Relaxed crystal structures

TiWSi4 (F222), relaxed in r2SCAN:
{"group": "F222", "cell": {"a": 8.263, "b": 4.655, "c": 8.521}, "sites": [["Ti", "4a", 0, 0, 0], ["W", "4c", 0.25, 0.25, 0.25], ["Si", "8e", 0.3496, 0, 0], ["Si", "8j", 0.5919, 0.25, 0.25]]}

TiWGe2Si2 (F222), relaxed in r2SCAN:
{"group": "F222", "cell": {"a": 8.559, "b": 4.786, "c": 8.559}, "sites": [["Ti", "4a", 0, 0, 0], ["W", "4c", 0.25, 0.25, 0.25], ["Si", "8e", 0.3498, 0, 0], ["Ge", "8j", 0.5912, 0.25, 0.25]]}

TiWGe2Si2 (F222), relaxed in PBEsol:
{"group": "F222", "cell": {"a": 8.428, "b": 4.774, "c": 8.576}, "sites": [["Ti", "4a", 0, 0, 0], ["W", "4c", 0.25, 0.25, 0.25], ["Si", "8e", 0.3469, 0, 0], ["Ge", "8j", 0.5887, 0.25, 0.25]]}

TiWSi4 (P4/mmm), relaxed in r2SCAN:
{"group": "P4/mmm", "cell": {"a": 3.194, "c": 8.038}, "sites": [["Ti", "1a", 0, 0, 0], ["W", "1d", 0.5, 0.5, 0.5], ["Si", "2g", 0, 0, 0.3347], ["Si", "2h", 0.5, 0.5, 0.1726]]}

TiWSi4 (P6422), relaxed in r2SCAN:
{"group": "P6_422", "cell": {"a": 4.679, "c": 12.901}, "sites": [["Ti", "3c", 0.5, 0, 0], ["W", "3d", 0.5, 0, 0.5], ["Si", "6i", 0.1546, 0.3092, 0], ["Si", "6j", 0.165, 0.33, 0.5]]}

Ti3W2ReSi12 (C222), relaxed in r2SCAN:
{"group": "C222", "cell": {"a": 4.648, "b": 8.089, "c": 12.895}, "sites": [["Ti", "2b", 0, 0.5, 0], ["Ti", "4k", 0.25, 0.25, 0.6662], ["Re", "2c", 0.5, 0, 0.5], ["W", "4k", 0.25, 0.25, 0.1673], ["Si", "4g", 0, 0.1554, 0], ["Si", "4h", 0, 0.1651, 0.5], ["Si", "8l", 0.2348, 0.9229, 0.6664], ["Si", "8l", 0.2467, 0.9172, 0.1669]]}

Ti3W2ReSi12 (P6422), relaxed in r2SCAN:
{"group": "P6_422", "cell": {"a": 8.071, "c": 12.889}, "sites": [["Ti", "3c", 0.5, 0, 0], ["Ti", "6i", 0.1665, 0.333, 0], ["Re", "3d", 0.5, 0, 0.5], ["W", "6j", 0.167, 0.334, 0.5], ["Si", "6g", 0.1558, 0, 0], ["Si", "12k", 0.4883, 0.6656, 0.0003], ["Si", "6h", 0.1643, 0, 0.5], ["Si", "12k", 0.4983, 0.6668, 0.4999]]}

Ti3W2ReSi12 (P2), relaxed in r2SCAN:
{"group": "P2", "cell": {"a": 4.646, "b": 12.925, "c": 4.668, "beta": 119.99}, "sites": [["Ti", "1b", 0, 0, 0.5], ["W", "1d", 0.5, 0.1666, 0.5], ["Re", "1c", 0.5, 0.3326, 0], ["Ti", "1b", 0, 0.4991, 0.5], ["Ti", "1d", 0.5, 0.6661, 0.5], ["W", "1c", 0.5, 0.8342, 0], ["Si", "2e", 0.311, -0.001, 0.1596], ["Si", "2e", 0.8333, 0.1652, 0.1603], ["Si", "2e", 0.1666, 0.3346, 0.328], ["Si", "2e", 0.3184, 0.4999, 0.1582], ["Si", "2e", 0.8456, 0.6666, 0.1617], ["Si", "2e", 0.1645, 0.8329, 0.3302]]}
